Relaxed structures from a DFT study of Ga on Si's site in SiC (P63mc); 4H polytype, on the hexagonal site of Si

They can include metastable forms, forms that only their symmetry keeps from distorting, and reference structures, such as a clean host or a free molecule. Many lattices were held, and may come from another functional. Learned potentials proposed many of the starting structures, and made any amorphous part.

A supercell with the defect (80 C, 1 Ga and 79 Si atoms, net moment 1 μB), relaxed in HSE06:
160
Lattice="-6.1558 10.6622 0 7.6948 -2.6655 -10.0772 -12.3116 -5.3311 0" pbc="T T T"
Si -4.615 2.67 -10.061
Si -1.539 2.674 -10.06
Si -3.073 5.326 -10.058
C -6.156 -5.33 -8.19
C -3.076 -5.331 -8.19
C -7.694 -2.665 -8.189
C -4.616 -2.664 -8.191
C -1.537 -2.664 -8.19
C 1.54 -2.665 -8.188
C 4.617 -2.666 -8.19
C -9.234 0.001 -8.188
C -6.159 0.001 -8.192
C -3.075 0.004 -8.193
C 0.001 0.001 -8.188
C 3.076 0.001 -8.192
C -10.773 2.667 -8.188
C -7.696 2.662 -8.191
C -4.626 2.661 -8.17
C -1.528 2.662 -8.171
C 1.541 2.666 -8.187
C -6.152 5.332 -8.192
C -3.076 5.342 -8.17
C 0.001 5.332 -8.187
Si -4.617 -6.219 -7.557
Si -6.157 -3.554 -7.56
Si -3.076 -3.554 -7.562
Si 0.001 -3.555 -7.56
Si -7.696 -0.889 -7.56
Si -4.616 -0.883 -7.57
Si -1.539 -0.887 -7.561
Si 1.538 -0.889 -7.558
Si 4.613 -0.89 -7.564
Si -9.235 1.778 -7.559
Si -6.159 1.775 -7.555
Si -3.077 1.779 -7.556
Si 0.004 1.776 -7.55
Si 3.079 1.777 -7.559
Si -7.689 4.44 -7.567
Si -4.615 4.442 -7.554
Si -1.537 4.443 -7.552
Si 1.539 4.443 -7.558
Si -3.077 7.111 -7.55
Si 0 7.109 -7.558
C -7.708 -6.226 -5.68
C -9.236 -3.557 -5.662
C -6.159 -3.555 -5.666
C -3.077 -3.554 -5.669
C -10.774 -0.89 -5.661
C -7.698 -0.891 -5.663
C -4.619 -0.876 -5.681
C -1.542 -0.89 -5.664
C 1.533 -0.891 -5.664
C -12.314 1.777 -5.662
C -9.237 1.776 -5.663
C -6.159 1.774 -5.66
C -3.077 1.777 -5.66
C 0.002 1.774 -5.656
C -10.775 4.444 -5.664
C -7.684 4.435 -5.681
C -4.615 4.44 -5.659
C -1.538 4.442 -5.657
C -6.157 7.105 -5.664
C -3.082 7.108 -5.658
Si -4.618 -2.659 -5.057
Si -9.222 5.323 -5.05
Si -6.172 -5.339 -5.042
Si -7.695 -2.669 -5.04
Si -1.54 -2.668 -5.04
Si -12.311 0.002 -5.038
Si -9.235 0 -5.041
Si -6.159 -0.003 -5.045
Si -3.078 0 -5.041
Si -0.002 -0.002 -5.037
Si 3.074 -0.004 -5.041
Si -10.775 2.67 -5.04
Si -7.696 2.665 -5.044
Si -4.617 2.662 -5.039
Si -1.536 2.666 -5.037
Si 1.54 2.664 -5.037
Si -6.152 5.327 -5.04
Si -3.076 5.33 -5.037
Si -4.619 7.995 -5.038
Si -1.543 7.997 -5.039
C -9.258 -5.332 -3.151
C -4.606 -2.54 -3.203
C -6.155 0.01 -3.154
C -3.069 0.016 -3.151
C -7.684 2.662 -3.154
C -12.403 5.288 -3.19
C -9.131 5.296 -3.198
C -6.13 5.329 -3.151
C -7.69 7.996 -3.15
C -10.775 -2.665 -3.148
C -7.699 -2.668 -3.15
C -12.309 0.002 -3.149
C -9.236 0.001 -3.149
C -0.006 -0.001 -3.148
C -13.861 2.653 -3.149
C -10.776 2.673 -3.149
C -4.612 2.663 -3.149
C -1.535 2.669 -3.148
C -3.071 5.326 -3.148
C -4.618 7.994 -3.149
Si -7.711 -4.459 -2.525
Si -10.781 -4.444 -2.519
Si -12.309 -1.774 -2.519
Si -9.237 -1.779 -2.518
Si -6.166 -1.784 -2.511
Si -3.067 -1.768 -2.518
Si -13.85 0.884 -2.519
Si -10.775 0.894 -2.519
Si -7.704 0.884 -2.512
Si -4.611 0.887 -2.516
Si -1.533 0.894 -2.517
Si -15.394 3.552 -2.522
Si -12.331 3.556 -2.524
Si -9.234 3.554 -2.516
Si -6.148 3.555 -2.518
Si -3.073 3.553 -2.518
Ga -10.787 6.188 -2.497
Si -7.674 6.212 -2.522
Si -4.604 6.218 -2.519
Si -6.154 8.884 -2.518
C -10.774 -4.442 -0.624
C -12.31 -1.775 -0.624
C -9.233 -1.776 -0.623
C -6.153 -1.779 -0.622
C -13.849 0.889 -0.624
C -10.771 0.892 -0.624
C -7.694 0.89 -0.622
C -4.615 0.888 -0.623
C -1.537 0.889 -0.622
C -15.39 3.554 -0.626
C -12.313 3.559 -0.625
C -9.232 3.56 -0.624
C -6.153 3.555 -0.624
C -3.076 3.554 -0.623
C -13.851 6.218 -0.625
C -7.691 6.219 -0.623
C -4.613 6.22 -0.623
C -9.232 8.884 -0.623
C -6.154 8.885 -0.622
C -10.774 6.221 -0.516
Si -10.773 -2.666 -0.002
Si -7.693 -2.669 -0.003
Si -12.311 0.002 -0.003
Si -9.234 0.001 -0.001
Si -6.153 -0.001 0.001
Si -3.077 -0.003 -0.001
Si 0 -0.001 0
Si -13.851 2.668 -0.006
Si -10.773 2.673 -0.006
Si -7.694 2.67 -0.001
Si -4.616 2.666 -0.002
Si -1.538 2.665 -0.001
Si -15.39 5.33 -0.004
Si -6.154 5.332 0
Si -3.076 5.331 -0.002
Si -7.694 7.995 -0.002
Si -4.616 7.996 -0.001
